Relaxed crystal structures

SrGaAsO (P63mc), relaxed in r2SCAN:
{"group": "P6_3mc", "cell": {"a": 4.024, "c": 11.828}, "sites": [["Sr", "2b", "1/3", "2/3", 0], ["Ga", "2a", 0, 0, 0.2206], ["As", "2b", "1/3", "2/3", 0.2951], ["O", "2a", 0, 0, 0.0636]]}

AgZnGaTe3 (Cm), relaxed in r2SCAN:
{"group": "Cm", "cell": {"a": 14.558, "b": 4.352, "c": 6.303, "beta": 115.58}, "sites": [["Ag", "2a", 0, 0, 0], ["Zn", "2a", 0.3328, 0, 0.3285], ["Ga", "2a", 0.6648, 0, 0.6762], ["Te", "2a", 0.1721, 0, 0.4303], ["Te", "2a", 0.4976, 0, 0.7261], ["Te", "2a", 0.8268, 0, 0.083]]}

AgZnGaTe3 (I-42d), relaxed in r2SCAN:
{"group": "I-42d", "cell": {"a": 6.269, "c": 36.584}, "sites": [["Zn", "4a", 0, 0, 0], ["Zn", "4b", 0, 0, 0.5], ["Ag", "8c", 0, 0, 0.1689], ["Ga", "8c", 0, 0, 0.3337], ["Te", "8d", 0.2599, 0.25, 0.125], ["Te", "16e", 0.7401, 0.2363, 0.0403]]}

NaLiGa2Si4O12 (C2), relaxed in r2SCAN:
{"group": "C2", "cell": {"a": 9.553, "b": 8.652, "c": 5.275, "beta": 108.91}, "sites": [["Na", "2a", 0, -0.0017, 0], ["Li", "2b", 0, 0.551, 0.5], ["Ga", "2a", 0, 0.3925, 0], ["Ga", "2b", 0, 0.1958, 0.5], ["Si", "4c", 0.2049, 0.7036, 0.0028], ["Si", "4c", 0.2061, 0.8859, 0.5055], ["O", "4c", 0.1123, 0.3777, 0.3892], ["O", "4c", 0.1138, 0.2153, 0.8881], ["O", "4c", 0.1339, 0.5359, 0.9244], ["O", "4c", 0.1403, 0.0562, 0.4415], ["O", "4c", 0.1451, 0.8049, 0.7271], ["O", "4c", 0.1455, 0.787, 0.2262]]}

Cu2GaTe3 (Cc), relaxed in r2SCAN:
{"group": "Cc", "cell": {"a": 7.323, "b": 12.654, "c": 7.263, "beta": 109.45}, "sites": [["Cu", "4a", 0, 0.0827, 0], ["Cu", "4a", 0.0075, 0.2498, 0.5014], ["Ga", "4a", 0.0124, 0.4131, 0.0109], ["Te", "4a", 0.3728, 0.0872, 0.1218], ["Te", "4a", 0.3763, 0.256, 0.6301], ["Te", "4a", 0.3919, 0.4158, 0.1295]]}
